Trigonal Hg4SrAs2 from first principles

This crystal was built from Li4SrAs2 (R-3m; itself a constructed crystal) by replacing Li by Hg.

Structure relaxed by r2SCAN in the program VASP. Relaxed separately: PBEsol (VASP), the machine-learned potential PET-MAD-S 1.6 and LAK (VASP).

Computing times, on virtual CPUs of a shared Intel Xeon server
Method | k-points | One run
r2SCAN (VASP) | 9×9×9 | not given
r2SCAN (GPAW) | 9×9×9 | 12 min on 8 CPUs
PBEsol (VASP) | 9×9×9 | not given
LAK (VASP) | 9×9×9 | not given
mBEEF (VASP) | 9×9×9 | not given
HSE06 (VASP) | 5×5×5 | not given
PET-MAD-S 1.6 | n/a | under 1 s on 1 CPU
One run is the wall time to compute the 7-atom cell from scratch, at fixed geometry with those k-points, plus any analysis of its bands, orbitals and charges, which differs between methods.

The density of states is a broadened average over interpolated bands, and can be 20% or more from the value at the Fermi level itself.

The crystal is trigonal (R-3m). Its primitive cell in POSCAR format:
Hg4SrAs2
1.0
-2.513 4.3526 0
2.513 4.3526 0
-2.513 -1.4509 -8.1673
Hg As Sr
4 2 1
Direct
0.1381 0.7238 0.5856
0.8619 0.2762 0.4144
0.4008 0.1985 0.7977
0.5992 0.8015 0.2023
0.2537 0.4927 0.239
0.7463 0.5073 0.761
0 0 0

Formation energy (eV/atom): r2SCAN gives −0.204, PBEsol gives −0.216, PET-MAD-S 1.6 gives −0.172, LAK gives 0.025
Volume per atom (Å³): r2SCAN gives 25.52, PBEsol gives 24.41, PET-MAD-S 1.6 gives 25.30, LAK gives 28.06
Density of states at E_F (states/eV per atom): r2SCAN gives 0.28, PBEsol gives 0.30, LAK gives 0.34

It has no band gap in r2SCAN, and the states at the Fermi level are mainly As p and Hg s.

At 0 K, PET-MAD-S 1.6 finds almost no stiffness against one strain.